Relaxed crystal structures

SrAuAl (P-6m2), relaxed in r2SCAN:
{"group": "P-6m2", "cell": {"a": 4.504, "c": 4.424}, "sites": [["Sr", "1a", 0, 0, 0], ["Au", "1d", "1/3", "2/3", 0.5], ["Al", "1f", "2/3", "1/3", 0.5]]}

AuAlSi (F-43m), relaxed in r2SCAN:
{"group": "F-43m", "cell": {"a": 5.965}, "sites": [["Au", "4a", 0, 0, 0], ["Al", "4c", 0.25, 0.25, 0.25], ["Si", "4d", 0.75, 0.75, 0.75]]}

LiAuAl (F-43m), relaxed in r2SCAN:
{"group": "F-43m", "cell": {"a": 6.015}, "sites": [["Au", "4a", 0, 0, 0], ["Al", "4c", 0.25, 0.25, 0.25], ["Li", "4d", 0.75, 0.75, 0.75]]}

LiAuSi (F-43m), relaxed in r2SCAN:
{"group": "F-43m", "cell": {"a": 5.861}, "sites": [["Au", "4a", 0, 0, 0], ["Si", "4c", 0.25, 0.25, 0.25], ["Li", "4d", 0.75, 0.75, 0.75]]}

LuAuAl2 (P4/mmm), relaxed in PBEsol:
{"group": "P4/mmm", "cell": {"a": 4.161, "c": 4.173}, "sites": [["Lu", "1a", 0, 0, 0], ["Au", "1c", 0.5, 0.5, 0], ["Al", "2e", 0, 0.5, 0.5]]}

Au2Al (I4/mmm), relaxed in PBEsol:
{"group": "I4/mmm", "cell": {"a": 3.325, "c": 8.758}, "sites": [["Al", "2a", 0, 0, 0], ["Au", "4e", 0, 0, 0.3433]]}

AuBeAl (F-43m), relaxed in r2SCAN:
{"group": "F-43m", "cell": {"a": 5.778}, "sites": [["Au", "4a", 0, 0, 0], ["Al", "4c", 0.25, 0.25, 0.25], ["Be", "4d", 0.75, 0.75, 0.75]]}
